Relaxed structures from a DFT study of an ordered monolayer of the phosphonic acid C8H19O3P (R-PO(OH)2 → RPO3H* + H*, R = octyl, H* on a surface anion) on bare monoclinic ZrO2(-111)

They can include metastable forms, forms that only their symmetry keeps from distorting, and reference structures, such as a clean host or a free molecule. Many lattices were held, and may come from another functional. Learned potentials proposed many of the starting structures, and made any amorphous part.

A slab (16 C, 38 H, 30 O, 2 P and 12 Zr atoms), relaxed in rev-vdW-DF2 with the first 12 atoms held:
98
Lattice="6.3199 3.705 0 -5.6504 3.705 0 0 0 42" pbc="T T F"
O -3.968 3.232 1
O 5.032 4.147 1.446
O -1.214 4.237 1.537
Zr -2.443 2.347 1.899
O 2.582 4.364 1.927
O 1.8 2.027 2.142
Zr 3.832 2.599 2.155
Zr 0.589 0.353 2.428
Zr 0.657 3.833 2.431
O 0.226 5.848 2.948
O -0.562 2.257 3.149
O -3.377 3.098 3.498
O 3.765 2.953 4.146
O 1.043 3.914 4.528
O 0.244 0.297 4.752
Zr -0.115 5.779 5.091
Zr -0.273 2.302 5.3
O -1.399 4.162 5.255
Zr -3.359 3.549 5.512
O -2.231 1.72 5.566
Zr 2.818 3.845 5.79
O 1.793 1.87 6.054
O 1.664 5.678 6.334
O 4.536 2.954 6.677
O -0.28 2.662 7.369
O -3.031 3.667 7.731
O 2.44 3.7 7.927
Zr 1.432 1.75 8.172
O 0.204 0.137 8.527
Zr 1.986 5.714 8.54
Zr 4.531 3.336 8.747
O -0.013 5.109 8.676
Zr -1.253 3.509 9.029
O -2.306 1.612 9.165
O -2.491 5.421 9.52
O 0.491 2.597 9.86
H -2.501 5.422 10.503
H 0.507 1.939 10.619
O 1.782 5.93 10.693
O 5.031 3.117 10.841
O -1.662 3.697 11.192
P 0.752 6.777 11.53
H 3.024 5.442 11.649
O 0.683 0.774 11.757
O 3.717 5.361 12.39
P -1.749 2.976 12.531
H 0.096 1.764 12.594
H 0.166 4.983 12.992
O -0.373 2.556 13.131
C 0.611 5.978 13.147
H -3.503 4.272 13.4
H 1.641 5.789 13.494
C -2.498 4.023 13.777
H -1.936 4.971 13.802
H 4.456 3.26 13.868
H -0.381 0.412 14.237
C -0.148 6.81 14.188
H -3.056 2.396 15.111
C -2.554 3.381 15.168
H -1.528 3.177 15.525
H -0.566 5.211 15.612
C -0.105 6.215 15.598
H -4.326 4.433 15.836
H 0.949 6.059 15.897
C -3.283 4.276 16.17
H -2.819 5.279 16.168
H 3.802 3.581 16.315
H -0.991 0.715 16.587
C 4.856 3.418 16.619
H -3.757 2.725 17.611
C -3.273 3.721 17.593
H -2.225 3.547 17.909
C 4.895 2.887 18.052
H -1.237 5.598 18.091
H 0.64 1.1 18.292
H 0.296 6.424 18.352
H 2.166 1.94 18.554
C -3.958 4.647 18.597
H 3.169 3.988 18.764
H -1.615 1.112 19.016
C 4.224 3.82 19.061
C -3.915 4.131 20.033
H -4.395 3.134 20.084
H -2.86 3.965 20.331
H 3.776 2.311 20.54
C 4.267 3.299 20.498
H 0.012 1.515 20.743
H 5.317 3.122 20.79
C 1.067 1.367 21.035
H 1.538 2.363 20.966
H 2.555 4.439 21.233
H -2.2 1.52 21.519
C 3.608 4.248 21.5
C 1.143 0.862 22.474
H 3.627 3.839 22.522
H -4.991 3.581 22.577
H -3.458 4.453 22.796
H 0.65 1.552 23.176

A slab (16 C, 38 H, 30 O, 2 P and 12 Zr atoms), relaxed in rev-vdW-DF2 with the first 12 atoms held:
98
Lattice="6.3199 3.705 0 -5.6504 3.705 0 0 0 42" pbc="T T F"
O -3.968 3.232 1
O 5.032 4.147 1.446
O -1.214 4.237 1.537
Zr -2.443 2.347 1.899
O 2.582 4.364 1.927
O 1.8 2.027 2.142
Zr 3.832 2.599 2.155
Zr 0.589 0.353 2.428
Zr 0.657 3.833 2.431
O 0.226 5.848 2.948
O -0.562 2.257 3.149
O -3.377 3.098 3.498
O 3.767 2.96 4.143
O 1.045 3.915 4.526
O 0.244 0.299 4.751
Zr -0.112 5.78 5.087
O -1.399 4.164 5.244
Zr -0.272 2.306 5.304
Zr -3.358 3.552 5.511
O -2.226 1.723 5.58
Zr 2.817 3.848 5.786
O 1.798 1.872 6.049
O 1.664 5.679 6.326
O 4.527 2.941 6.673
O -0.259 2.699 7.369
O -3.018 3.679 7.736
O 2.448 3.703 7.926
Zr 1.443 1.756 8.168
O 0.195 0.152 8.455
Zr 1.997 5.722 8.535
Zr 4.543 3.336 8.73
O -0.022 5.131 8.707
Zr -1.247 3.508 9.041
O -2.281 1.61 9.136
O -2.481 5.426 9.553
O 0.506 2.594 9.855
H -2.562 5.403 10.531
H 0.568 1.969 10.636
O 1.778 6.018 10.595
O 5.072 3.311 10.913
O -1.637 3.624 11.208
P 0.855 6.837 11.52
O 0.822 0.811 11.79
H 4.294 4.532 11.774
P -1.622 2.886 12.54
O 3.964 5.198 12.468
H 0.311 1.865 12.634
H 0.246 4.977 12.864
O -0.171 2.674 13.105
C 0.724 5.944 13.082
H 1.757 5.695 13.377
H -3.472 4.031 13.464
C -2.451 3.824 13.816
H -1.937 4.802 13.845
H 4.593 3.171 13.915
C 0.001 6.716 14.192
H -0.238 0.32 14.28
H -2.928 2.173 15.145
C -2.43 3.159 15.196
H -1.385 2.957 15.497
H -0.394 5.045 15.533
C 0.071 6.047 15.567
H 1.128 5.873 15.841
H -4.162 4.214 15.956
C -3.111 4.032 16.249
H -2.631 5.027 16.264
H 3.989 3.375 16.357
C 5.047 3.201 16.639
H 5.517 4.205 16.645
H -3.55 2.431 17.643
C -3.064 3.427 17.651
H -2.009 3.241 17.934
C -0.546 6.317 18.048
H -1.03 5.323 18.055
H 0.508 6.136 18.329
H 0.869 0.784 18.426
H 2.402 1.607 18.693
C -3.725 4.314 18.704
H 3.388 3.687 18.817
C 4.446 3.509 19.097
H 4.926 4.508 19.081
H -4.14 2.741 20.133
C -3.658 3.738 20.117
H -2.599 3.559 20.39
C 4.504 2.942 20.515
H -1.636 5.658 20.53
H -0.092 6.461 20.789
H 0.285 1.103 20.893
H 1.82 1.927 21.141
C 1.341 0.933 21.167
H 2.8 4.058 21.3
C 3.855 3.859 21.552
H 4.367 4.835 21.597
H 3.883 3.418 22.561
C -4.224 4.066 22.581
H 1.603 6.786 22.642
H -3.174 3.927 22.887
H 0.945 1.022 23.318

A slab (16 C, 38 H, 30 O, 2 P and 12 Zr atoms), relaxed in rev-vdW-DF2 with the first 12 atoms held:
98
Lattice="6.3199 3.705 0 -5.6504 3.705 0 0 0 42" pbc="T T F"
O -3.968 3.232 1
O 5.032 4.147 1.446
O -1.214 4.237 1.537
Zr -2.443 2.347 1.899
O 2.582 4.364 1.927
O 1.8 2.027 2.142
Zr 3.832 2.599 2.155
Zr 0.589 0.353 2.428
Zr 0.657 3.833 2.431
O 0.226 5.848 2.948
O -0.562 2.257 3.149
O -3.377 3.098 3.498
O 3.751 2.948 4.138
O 1.04 3.886 4.525
O 0.261 0.32 4.747
Zr -0.11 5.772 5.068
Zr -0.264 2.296 5.326
O -1.386 4.159 5.303
O -2.223 1.717 5.534
Zr -3.365 3.532 5.516
Zr 2.794 3.882 5.783
O 1.835 1.86 6.141
O 1.645 5.688 6.286
O 4.535 2.984 6.618
O -0.273 2.633 7.411
O -2.999 3.462 7.743
O 2.541 3.889 7.94
Zr 1.507 1.675 8.237
O -5.443 3.819 8.431
Zr 4.548 3.28 8.615
O 0.049 5.145 8.559
Zr 1.98 5.761 8.72
Zr -1.233 3.622 8.962
O -2.328 5.492 9.193
O -2.213 1.563 9.554
O 0.494 2.532 9.831
O -3.647 3.675 10.367
H -2.172 1.47 10.528
H 0.926 2.959 10.595
O 1.468 5.063 10.827
O -0.52 6.697 10.958
O -0.93 4.186 11.063
H 3.246 2.109 11.369
P 0.059 5.305 11.422
H -0.273 0.235 11.721
P -3.735 4.155 11.804
O 2.529 1.902 12.023
O 0.45 0.69 12.317
H -1.902 2.858 12.447
H 2.878 5.686 12.535
C -2.931 2.913 12.841
C 0.124 5.297 13.232
H 0.207 3.131 13.391
H 1.776 3.905 13.382
H -0.925 5.406 13.564
H 0.662 6.186 13.591
C 0.75 4.011 13.776
H -1.16 1.699 14.443
C -2.884 2.998 14.369
H 3.622 4.555 14.492
H -2.348 3.907 14.696
H -3.902 3.067 14.795
C -2.171 1.739 14.89
C 0.792 3.96 15.303
H 0.978 1.811 15.396
H 2.517 2.665 15.366
H -0.236 4.002 15.711
H 1.308 4.857 15.695
C 1.498 2.7 15.801
H -0.318 0.315 16.33
C -2.054 1.601 16.407
H 4.469 3.153 16.351
H -1.521 2.474 16.828
C 4.998 4.017 16.797
H 3.259 5.315 16.867
C 1.595 2.587 17.322
H -2.307 5.023 17.327
H -3.833 4.142 17.352
H 2.108 3.48 17.729
H 0.578 2.6 17.76
C -3.321 5.029 17.771
H -0.281 5.349 18.168
H 1.243 6.231 18.16
C 5.147 3.791 18.302
C 0.244 6.202 18.636
H -0.645 0.945 18.758
H 4.146 3.771 18.775
H -2.967 2.711 19.339
H -1.434 3.61 19.313
C -3.21 4.881 19.289
H 1.427 1.176 19.729
H 2.946 2.066 19.704
C -2.462 3.616 19.713
C 0.4 5.951 20.135
H 0.943 5.013 20.333
H -0.581 5.879 20.631
H 0.956 6.768 20.622
H -2.393 3.532 20.809

A slab (8 C, 19 H, 27 O, 1 P and 12 Zr atoms), relaxed in rev-vdW-DF2 with the first 12 atoms held:
67
Lattice="6.3199 3.705 0 -5.6504 3.705 0 0 0 42" pbc="T T F"
O -3.968 3.232 1
O 5.032 4.147 1.446
O -1.214 4.237 1.537
Zr -2.443 2.347 1.899
O 2.582 4.364 1.927
O 1.8 2.027 2.142
Zr 3.832 2.599 2.155
Zr 0.589 0.353 2.428
Zr 0.657 3.833 2.431
O 0.226 5.848 2.948
O -0.562 2.257 3.149
O -3.377 3.098 3.498
O 3.753 2.945 4.137
O 1.041 3.891 4.527
O 0.259 0.318 4.751
Zr -0.111 5.78 5.075
Zr -0.266 2.304 5.334
O -1.389 4.166 5.288
O -2.226 1.725 5.542
Zr -3.357 3.546 5.511
Zr 2.817 3.861 5.772
O 1.819 1.864 6.123
O 1.658 5.68 6.29
O 4.546 3.001 6.624
O -0.288 2.655 7.422
O -3.012 3.505 7.745
O 2.514 3.809 7.935
Zr 1.486 1.704 8.227
O 0.209 0.139 8.509
O -0.013 5.161 8.471
Zr 1.955 5.751 8.547
Zr 4.493 3.26 8.689
Zr -1.197 3.65 9.025
O -2.407 5.404 9.293
O -2.316 1.695 9.528
O 0.48 2.541 9.87
H 4.012 5.17 10.483
O 1.541 5.532 10.616
H 0.778 2.927 10.714
O 5.035 3.191 10.756
O -0.682 4.371 11.168
P 0.14 5.666 11.323
H -4.885 4.143 12.104
H -3.746 3.101 12.951
C -4.758 3.539 13.021
C 0.519 6.103 13.03
H 1.844 2.375 13.175
H -0.431 6.432 13.487
H 0.872 5.221 13.587
C 0.813 0.782 14.215
H -0.183 1.266 14.225
C 1.901 1.856 14.154
H 2.99 4.374 14.22
H -2.755 5.074 14.175
H -2.332 2.811 15.204
H 0.834 3.408 15.216
H -4.755 3.927 15.165
C 2.938 3.925 15.233
C 1.812 2.891 15.274
H 3.909 3.413 15.385
H 1.813 5.539 16.12
C -2.405 2.364 16.21
H 1.824 2.377 16.255
C 2.788 5.038 16.271
H -1.431 1.9 16.436
H -2.561 3.183 16.93
H 2.745 4.591 17.281

A slab (8 C, 19 H, 27 O, 1 P and 12 Zr atoms), relaxed in rev-vdW-DF2 with the first 12 atoms held:
67
Lattice="6.3199 3.705 0 -5.6504 3.705 0 0 0 42" pbc="T T F"
O -3.968 3.232 1
O 5.032 4.147 1.446
O -1.214 4.237 1.537
Zr -2.443 2.347 1.899
O 2.582 4.364 1.927
O 1.8 2.027 2.142
Zr 3.832 2.599 2.155
Zr 0.589 0.353 2.428
Zr 0.657 3.833 2.431
O 0.226 5.848 2.948
O -0.562 2.257 3.149
O -3.377 3.098 3.498
O 3.767 2.975 4.154
O 1.051 3.908 4.526
O 0.248 0.311 4.749
Zr -0.121 5.78 5.1
O -1.407 4.172 5.223
Zr -0.262 2.309 5.292
Zr -3.373 3.563 5.497
O -2.215 1.732 5.605
Zr 2.826 3.85 5.812
O 1.803 1.879 6.103
O 1.657 5.675 6.316
O 4.533 2.934 6.711
O -0.2 2.818 7.33
O -3.055 3.649 7.65
O 2.454 3.754 7.98
Zr 1.508 1.777 8.244
O 0.221 0.217 8.518
Zr 2.037 5.77 8.534
Zr 4.521 3.323 8.812
Zr -1.285 3.6 8.824
O 0.072 5.162 8.783
O -2.235 1.695 9.154
O -2.405 5.379 9.385
O 0.305 2.646 10.022
H -0.052 1.852 10.482
O 1.908 5.988 10.643
O 5.202 3.309 10.908
H 0.36 3.946 11.239
P 0.647 6.131 11.52
H -4.008 4.627 11.942
O 0.094 4.677 11.877
H 0.236 1.564 12.819
C 1.08 0.852 12.892
H 3.034 2.844 12.947
C 1.199 6.837 13.074
H 1.994 6.16 13.431
H 0.38 6.803 13.81
C 2.507 2.71 13.912
H 1.637 3.395 13.886
C 2.014 1.267 14.029
H -2.766 4.289 14.037
H 4.315 4.778 14.003
H 1.502 1.131 15.001
H -0.528 2.908 15
C 3.897 4.56 15.007
C 3.434 3.104 15.063
H 3.018 5.223 15.12
H -1.335 6.137 15.064
H -0.519 0.542 15.979
C -0.932 2.671 16
H 2.921 2.924 16.028
C -1.391 1.215 16.078
H -1.771 3.361 16.186
H -0.147 2.892 16.74
H 4.503 4.716 17.077

A slab (8 C, 19 H, 27 O, 1 P and 12 Zr atoms), relaxed in rev-vdW-DF2 with the first 12 atoms held:
67
Lattice="6.3199 3.705 0 -5.6504 3.705 0 0 0 42" pbc="T T F"
O -3.968 3.232 1
O 5.032 4.147 1.446
O -1.214 4.237 1.537
Zr -2.443 2.347 1.899
O 2.582 4.364 1.927
O 1.8 2.027 2.142
Zr 3.832 2.599 2.155
Zr 0.589 0.353 2.428
Zr 0.657 3.833 2.431
O 0.226 5.848 2.948
O -0.562 2.257 3.149
O -3.377 3.098 3.498
O 3.754 2.943 4.139
O 1.041 3.891 4.528
O 0.259 0.316 4.751
Zr -0.113 5.779 5.078
Zr -0.265 2.302 5.331
O -1.389 4.164 5.29
O -2.226 1.724 5.539
Zr -3.357 3.543 5.508
Zr 2.818 3.86 5.775
O 1.823 1.861 6.121
O 1.657 5.679 6.291
O 4.545 3.002 6.632
O -0.283 2.65 7.417
O -3.015 3.5 7.745
O 2.516 3.807 7.939
Zr 1.487 1.696 8.223
O 0.201 0.137 8.517
O -0.016 5.16 8.468
Zr 1.952 5.75 8.546
Zr 4.491 3.254 8.702
Zr -1.193 3.643 9.019
O -2.407 5.399 9.293
O -2.315 1.686 9.535
O 0.486 2.537 9.857
H 4.023 5.172 10.493
O 1.524 5.576 10.605
H 0.761 2.876 10.726
O 5.007 3.181 10.819
O -0.682 4.345 11.128
P 0.129 5.645 11.331
H 2.36 4.751 12.611
C 0.547 5.863 13.076
H 0.742 6.943 13.188
C 1.793 5.055 13.507
H -1.749 1.397 13.566
H -0.343 5.634 13.686
H -3.443 3.159 13.956
H 1.486 4.122 14.009
C 2.738 5.861 14.405
H 0.589 1.754 14.511
C -2.206 1.513 14.569
H 4.011 4.196 14.98
H -1.225 3.37 15.084
H 2.932 2.026 15.443
H 2.275 6.028 15.396
C 0.152 1.767 15.53
C -1.266 2.329 15.459
H 0.117 0.709 15.857
H 1.076 3.616 16.166
C 2.51 2.016 16.462
H -1.689 2.388 16.481
C 1.077 2.55 16.462
H -3.106 4.679 16.82
H 3.171 2.615 17.107
H 0.668 2.522 17.489
